Relaxed structures: SnS2 on WSi2N4

In the stack, the two sheets are strained by up to about 3% to share a cell.

The stack (N28S8Si14Sn4W7), relaxed in r2SCAN+rVV10:
61
Lattice="7.488 0 0 3.744 6.4848 0 0 0 27.2509" pbc="T T F"
N 1.605 0.308 6.962
N 6.418 1.236 6.962
N 3.744 2.162 6.961
N 8.558 3.088 6.962
N 5.883 4.015 6.962
N 3.209 4.941 6.962
N 8.023 5.867 6.962
Si 3.21 0.617 7.48
Si 8.023 1.543 7.48
Si 5.348 2.471 7.48
Si 2.674 3.396 7.48
Si 7.488 4.323 7.48
Si 4.813 5.249 7.48
Si 9.627 6.177 7.48
N 3.209 0.617 9.209
N 8.023 1.544 9.209
N 5.349 2.471 9.209
N 2.674 3.397 9.209
N 7.488 4.323 9.21
N 4.814 5.249 9.209
N 9.627 6.176 9.209
W 0 0 10.485
W 4.814 0.927 10.485
W 2.14 1.852 10.485
W 6.954 2.78 10.485
W 4.278 3.705 10.485
W 9.092 4.632 10.485
W 6.418 5.558 10.486
N 3.209 0.618 11.761
N 8.025 1.544 11.759
N 5.348 2.472 11.76
N 2.674 3.396 11.761
N 7.488 4.323 11.764
N 4.814 5.248 11.761
N 9.626 6.176 11.759
Si 3.209 0.618 13.491
Si 8.024 1.544 13.488
Si 5.349 2.471 13.489
Si 2.674 3.396 13.49
Si 7.489 4.323 13.495
Si 4.813 5.248 13.491
Si 9.627 6.177 13.487
N 1.604 0.307 14.005
N 6.42 1.235 13.997
N 3.745 2.162 14.01
N 8.558 3.086 14.01
N 5.883 4.014 14.012
N 3.206 4.942 14.003
N 8.024 5.869 14.009
S 2.18 1.254 17.348
S 4.057 4.491 17.349
S 7.795 4.492 17.347
S 5.919 1.249 17.352
Sn 0.311 0.17 18.783
Sn 4.055 0.171 18.784
Sn 2.183 3.411 18.783
Sn 5.926 3.413 18.784
S 4.053 2.333 20.218
S 7.798 2.332 20.216
S 5.927 5.576 20.217
S 9.671 5.574 20.216
